Relaxed point defects in CuInSe2 (I-42d)

Each is one defect in a periodic cell, named by the atoms that it adds and removes. Nearby atoms may have rearranged, and its site needn't be the most stable one. Unless it was free, the lattice is the bulk crystal's, which may come from another functional.

One Cu vacancy (Cu11In12Se24), relaxed in r2SCAN+rVV10:
47
Lattice="2.8867 -8.66 -5.8098 2.8867 8.66 -5.8098 8.66 -2.8867 5.8098" pbc="T T T"
Cu 5.722 -2.842 -8.757
Se 4.336 -4.159 -7.281
Se 7.221 -1.621 -7.281
Se 4.326 1.619 -7.274
In 5.726 -5.802 -5.779
Cu 2.888 -2.911 -5.812
Cu 8.673 -2.883 -5.824
In 5.772 -0.006 -5.825
Cu 2.889 2.894 -5.81
Se 4.11 -7.289 -4.421
Se 7.391 -4.333 -4.375
Se 13.212 -4.257 -4.422
Se 4.146 -1.445 -4.36
Se 9.933 -1.445 -4.353
Se 7.386 1.444 -4.357
Se 4.156 4.347 -4.36
In 5.75 -8.618 -2.938
Cu 2.942 -5.823 -2.938
Cu 8.658 -5.779 -2.913
In 5.771 -2.897 -2.91
In 11.575 -2.928 -2.935
Cu 2.835 -0.055 -2.875
Cu 8.663 0.003 -2.905
In 5.764 2.898 -2.896
Se 10.102 -4.511 -1.451
Se 7.213 -1.267 -1.454
Se 4.308 1.267 -1.462
Se 10.105 1.277 -1.457
Se 7.239 4.504 -1.456
Se 10.176 -10.325 -1.387
Se 7.219 -7.044 -1.444
Se 4.326 -4.51 -1.449
Se 1.373 -1.227 -1.393
In 8.685 -8.702 -0.04
Cu 5.779 -5.767 0.01
In 8.663 -2.886 0.01
In 2.864 -2.845 -0.04
Cu 5.75 0 -0.005
In 8.704 2.912 0.042
Se 7.042 1.443 1.438
Se 10.281 -7.243 1.454
Se 7.046 -4.329 1.471
Se 4.504 -1.45 1.462
Se 10.279 -1.437 1.462
In 8.711 -5.756 2.925
Cu 5.822 -2.831 2.943
In 8.614 -0.026 2.933
